Relaxed surfaces of OsAu4Pd11Sn16 (P-3m1)

Miller indices refer to the conventional cell with roughly a = 8.3 Å, c = 11.1 Å. A slab's termination, or an adsorbate's site, needn't be the most stable one. Unless it was free, the lattice is the bulk crystal's, which may come from another functional.

A (10-10) slab (8 Au, 2 Os, 22 Pd and 32 Sn atoms), relaxed in r2SCAN with the first 24 atoms held:
64
Lattice="8.2855 0 0 0 11.1111 0 0 0 27.6863" pbc="T T F"
Au 2.071 0 12.015
Au 6.214 0 12.015
Pd 2.01 2.766 11.98
Pd 6.276 2.766 11.98
Pd 2.071 5.556 12.015
Pd 6.214 5.556 12.015
Pd 2.133 8.345 12.051
Pd 6.152 8.345 12.051
Sn 0 6.979 13.128
Sn 4.143 1.521 13.211
Sn 4.143 6.892 13.211
Sn 0 1.415 13.321
Sn 2.143 4.133 14.365
Sn 6.142 4.133 14.365
Sn 1.976 9.696 14.462
Sn 6.309 9.696 14.462
Pd 4.143 8.345 15.532
Os 0 0 15.603
Au 4.143 0 15.603
Pd 0 2.861 15.603
Au 0 5.556 15.603
Pd 4.143 5.556 15.603
Pd 0 8.25 15.603
Pd 4.143 2.766 15.674
Sn 1.997 4.149 7.419
Sn 6.289 4.149 7.419
Sn 2.149 9.789 7.492
Sn 6.137 9.789 7.492
Pd 4.143 2.846 8.406
Pd 0 8.411 8.394
Au 0 0.083 8.512
Pd 0 5.579 8.533
Au 4.143 5.568 8.543
Pd 4.143 8.245 8.456
Os 4.143 11.091 8.521
Pd 0 2.814 8.647
Sn 2.174 1.463 9.536
Sn 6.112 1.463 9.536
Sn 1.999 7.003 9.619
Sn 6.286 7.003 9.619
Sn 4.143 9.672 10.723
Sn 4.143 4.087 10.935
Sn 0 4.243 10.884
Sn 0 9.562 10.861
Sn 1.975 1.41 16.718
Sn 6.311 1.41 16.718
Sn 2.147 6.978 16.754
Sn 6.139 6.978 16.754
Sn 0 9.783 17.932
Sn 4.143 4.167 18.017
Sn 0 4.105 18.106
Sn 4.143 9.677 18.065
Pd 2.086 5.565 19.04
Pd 6.2 5.565 19.04
Pd 2.115 2.741 19.059
Pd 6.171 2.741 19.059
Pd 2.009 8.344 19.074
Pd 6.276 8.344 19.074
Au 2.056 0.002 19.235
Au 6.23 0.002 19.235
Sn 0 6.885 20.048
Sn 4.143 6.985 20.033
Sn 4.143 1.518 20.347
Sn 0 1.646 20.373

A (10-10) slab (8 Au, 2 Os, 22 Pd and 32 Sn atoms), relaxed in r2SCAN with the first 28 atoms held:
64
Lattice="8.2855 0 0 0 11.1111 0 0 0 28.6211" pbc="T T F"
Sn 4.143 9.696 11.754
Sn 4.143 4.133 11.947
Sn 0 4.219 11.864
Sn 0 9.59 11.864
Pd 2.01 2.766 13.024
Pd 6.276 2.766 13.024
Au 2.071 0 13.06
Au 6.214 0 13.06
Pd 2.071 5.556 13.06
Pd 6.214 5.556 13.06
Pd 2.133 8.345 13.095
Pd 6.152 8.345 13.095
Sn 0 6.979 14.173
Sn 4.143 1.521 14.256
Sn 4.143 6.892 14.256
Sn 0 1.415 14.365
Sn 2.143 4.133 15.41
Sn 6.142 4.133 15.41
Sn 1.976 9.696 15.506
Sn 6.309 9.696 15.506
Os 0 0 16.648
Au 4.143 0 16.648
Pd 0 2.861 16.648
Au 0 5.556 16.648
Pd 4.143 5.556 16.648
Pd 0 8.25 16.648
Pd 4.143 8.345 16.576
Pd 4.143 2.766 16.719
Sn 4.143 1.508 7.197
Sn 1.993 4.096 8.375
Sn 6.293 4.096 8.375
Sn 2.135 9.71 8.474
Sn 6.15 9.71 8.474
Os 4.143 0.021 9.364
Pd 0 8.38 9.429
Au 0 0.056 9.495
Pd 4.143 2.874 9.527
Pd 0 5.548 9.513
Au 4.143 5.58 9.507
Pd 4.143 8.266 9.518
Pd 0 2.776 9.628
Sn 2.165 1.416 10.59
Sn 6.121 1.416 10.59
Sn 1.986 6.966 10.663
Sn 6.299 6.966 10.663
Sn 1.972 1.41 17.779
Sn 6.314 1.41 17.779
Sn 2.157 6.984 17.801
Sn 6.129 6.984 17.801
Sn 0 9.776 18.946
Sn 4.143 4.142 19.064
Sn 4.143 9.727 19.133
Sn 0 4.121 19.153
Pd 2.075 2.755 20.075
Pd 6.21 2.755 20.075
Pd 2.11 5.576 20.084
Pd 6.176 5.576 20.084
Pd 1.988 8.356 20.118
Pd 6.297 8.356 20.118
Au 2.038 0.027 20.258
Au 6.248 0.027 20.258
Sn 0 6.851 21.094
Sn 4.143 7.031 21.071
Sn 0 1.584 21.363

A (10-11) slab (8 Au, 2 Os, 22 Pd and 32 Sn atoms), relaxed in r2SCAN with the first 28 atoms held:
64
Lattice="8.2855 0 0 4.1428 13.2267 0 0 0 26.4356" pbc="T T F"
Sn 1.999 0.25 11.406
Sn 6.286 0.25 11.406
Sn 4.143 6.759 11.388
Sn 8.286 6.907 11.353
Pd 2.01 5.045 11.747
Pd 6.276 5.045 11.747
Pd 4.143 11.619 11.764
Pd 8.286 11.737 11.756
Sn 8.286 3.195 11.934
Sn 4.143 3.312 11.911
Sn 6.309 9.904 11.93
Sn 10.262 9.904 11.93
Au 4.143 0.774 13.218
Pd 8.286 0.774 13.218
Au 6.214 7.388 13.218
Au 10.357 7.388 13.218
Sn 2.166 4.871 14.505
Sn 6.119 4.871 14.505
Sn 8.286 11.463 14.525
Sn 4.143 11.58 14.502
Pd 4.143 3.038 14.68
Pd 8.286 3.156 14.671
Pd 6.152 9.731 14.688
Pd 10.419 9.731 14.688
Sn 1.999 1.298 15.029
Sn 6.286 1.298 15.029
Sn 8.286 8.016 15.047
Sn 4.143 7.868 15.082
Au 6.121 11.115 7.604
Sn 8.294 1.944 8.532
Sn 6.299 8.619 8.497
Sn 4.133 2.37 8.574
Sn 10.275 8.557 8.584
Pd 6.015 0.381 8.749
Pd 8.246 6.748 8.704
Pd 4.161 6.921 8.745
Pd 2.256 0.379 8.755
Sn 6.128 5.122 9.003
Sn 2.13 5.152 8.998
Sn 8.404 11.678 9.003
Sn 4.002 11.992 8.999
Pd 2.028 2.726 10.217
Pd 6.263 2.718 10.215
Os 8.309 9.306 10.164
Au 4.14 9.374 10.169
Au 8.306 5.414 16.231
Os 4.156 5.47 16.245
Pd 6.169 12.078 16.21
Pd 10.403 12.083 16.218
Sn 8.153 2.858 17.449
Sn 4.234 3.121 17.437
Sn 6.317 9.549 17.396
Sn 10.258 9.57 17.4
Pd 2.207 1.237 17.678
Pd 6.046 1.248 17.677
Pd 8.313 7.713 17.739
Sn 6.136 6.126 17.846
Pd 4.132 7.914 17.768
Sn 8.273 12.596 17.872
Sn 2.182 6.09 17.974
Sn 4.138 12.946 17.977
Au 4.154 10.45 18.771
Pd 8.279 10.254 18.944
Au 1.982 3.646 18.956

A (20-21) slab (12 Au, 3 Os, 33 Pd and 48 Sn atoms), relaxed in r2SCAN with the first 36 atoms held:
96
Lattice="8.2855 0 0 4.1428 23.352 0 0 0 26.1432" pbc="T T F"
Pd 4.143 16.22 11.246
Pd 8.286 16.332 11.207
Pd 2.133 4.623 11.309
Pd 6.152 4.623 11.309
Sn 8.286 2.992 11.914
Sn 4.143 2.884 11.967
Sn 6.286 14.63 12.033
Sn 10.285 14.63 12.033
Au 2.071 7.266 12.125
Au 6.214 7.266 12.125
Os 4.143 18.942 12.125
Au 8.286 18.942 12.125
Sn 6.286 23.255 12.217
Sn 10.285 23.255 12.217
Sn 4.143 11.541 12.336
Sn 8.286 11.648 12.283
Pd 2.01 9.909 12.941
Pd 6.276 9.909 12.941
Pd 8.286 21.553 13.043
Pd 4.143 21.665 13.004
Sn 6.119 19.939 13.646
Sn 10.452 19.939 13.646
Sn 4.143 8.346 13.73
Pd 4.143 0.877 13.832
Au 8.286 0.877 13.832
Sn 8.286 8.212 13.802
Pd 6.214 12.553 13.832
Pd 10.357 12.553 13.832
Sn 8.286 16.76 13.934
Sn 4.143 16.894 13.862
Sn 1.976 5.168 14.018
Sn 6.309 5.168 14.018
Pd 4.143 3.554 14.621
Pd 8.286 3.441 14.66
Pd 6.152 15.197 14.723
Pd 10.419 15.197 14.723
Sn 2.158 7.296 7.431
Sn 6.118 7.289 7.422
Pd 4.134 5.458 7.839
Pd 8.283 5.737 7.888
Sn 1.983 4.016 8.585
Sn 6.292 4.027 8.595
Os 4.142 8.271 8.778
Au 8.279 8.425 8.755
Sn 8.297 1.19 8.933
Sn 4.138 0.845 8.96
Sn 6.282 12.629 8.989
Sn 10.285 12.625 8.981
Au 6.315 20.042 9.061
Pd 4.142 11.058 9.557
Pd 6.066 22.716 9.619
Pd 10.531 22.7 9.627
Pd 8.281 10.974 9.717
Sn 2.166 9.397 10.215
Sn 6.114 9.393 10.218
Sn 8.426 21.173 10.301
Pd 2.109 2.008 10.418
Pd 6.173 2.006 10.404
Sn 4.142 6.236 10.407
Sn 4.047 20.923 10.372
Sn 8.285 6.123 10.53
Au 4.14 13.646 10.479
Pd 8.287 13.649 10.478
Sn 6.133 17.878 10.578
Sn 10.442 17.908 10.686
Sn 4.145 13.533 15.326
Sn 8.286 13.708 15.312
Sn 6.145 1.826 15.398
Sn 2.153 1.886 15.426
Au 4.139 6.116 15.573
Os 8.272 6.151 15.571
Sn 2.16 10.426 15.618
Sn 6.133 10.412 15.619
Au 6.215 17.793 15.568
Au 10.354 17.796 15.563
Sn 8.299 22.144 15.697
Sn 4.153 22.104 15.783
Pd 6.246 20.469 16.269
Pd 10.347 20.46 16.271
Pd 4.128 8.732 16.413
Pd 8.292 8.904 16.39
Au 8.284 11.587 16.847
Pd 4.151 11.497 16.911
Sn 6.3 7.186 16.993
Sn 1.973 7.205 17.053
Sn 8.287 18.919 17.111
Sn 4.153 18.958 17.146
Pd 6.276 23.143 17.123
Pd 10.314 23.119 17.155
Sn 8.184 4.164 17.326
Sn 4.28 3.946 17.39
Pd 1.988 2.404 18.044
Pd 6.346 2.395 18.008
Sn 8.307 0.635 18.531
Sn 4.15 0.859 18.591
Au 2.159 5.073 18.625

A (01-11) slab (8 Au, 2 Os, 22 Pd and 32 Sn atoms), relaxed in r2SCAN with the first 28 atoms held:
64
Lattice="8.2855 0 0 -4.1428 13.2267 0 0 0 26.3669" pbc="T T F"
Sn 4.143 4.842 11.386
Sn 0 4.814 11.503
Sn -2.166 11.419 11.475
Sn 2.166 11.419 11.475
Os 0 0 11.666
Au 4.143 0 11.666
Pd -2.071 6.613 11.666
Pd 2.071 6.613 11.666
Sn 4.143 8.413 11.829
Sn 1.976 1.808 11.856
Sn 6.309 1.808 11.856
Sn 0 8.385 11.945
Pd 2.133 4.251 13.149
Pd 6.152 4.251 13.149
Pd 0 10.864 13.106
Pd 4.143 10.823 13.218
Sn 0 0.049 14.35
Sn -1.999 6.693 14.412
Sn 1.999 6.693 14.412
Sn 4.143 0.02 14.5
Au 2.071 1.946 14.68
Au 6.214 1.946 14.68
Pd 0 8.56 14.68
Au 4.143 8.56 14.68
Sn 0 3.873 14.859
Sn -1.999 10.426 14.947
Sn 1.999 10.426 14.947
Sn 4.143 3.844 15.009
Pd -0.001 7.209 7.632
Sn 0 9.639 8.386
Sn 2.192 2.903 8.466
Sn 6.091 2.908 8.464
Sn 4.145 9.476 8.481
Au -0.001 4.741 8.707
Pd 4.14 4.769 8.742
Au -2.027 11.477 8.659
Au 2.026 11.476 8.66
Sn 4.143 0.115 8.75
Sn 2.209 6.587 8.902
Sn 6.071 6.589 8.9
Sn 4.141 13.123 8.992
Pd -0.002 2.367 10.031
Pd -2.014 9.012 10.195
Pd 2.016 9.012 10.194
Pd 4.143 2.403 10.331
Pd 4.139 6.315 16.146
Pd -2.037 12.828 16.189
Pd 2.038 12.828 16.187
Pd 0.001 6.245 16.273
Pd 0.001 1.323 16.77
Sn -0.002 8.755 17.359
Sn 4.143 8.725 17.528
Os 4.144 3.894 17.591
Sn 2.377 2.007 17.663
Sn 5.909 2.005 17.663
Au 0 3.841 17.721
Pd -2.048 10.483 17.656
Pd 2.045 10.481 17.654
Sn 2.161 5.557 17.948
Sn 6.125 5.563 17.941
Sn 4.141 12.124 17.915
Sn 0.001 12.272 17.891
Pd -1.994 7.966 18.834
Pd 1.994 7.965 18.829
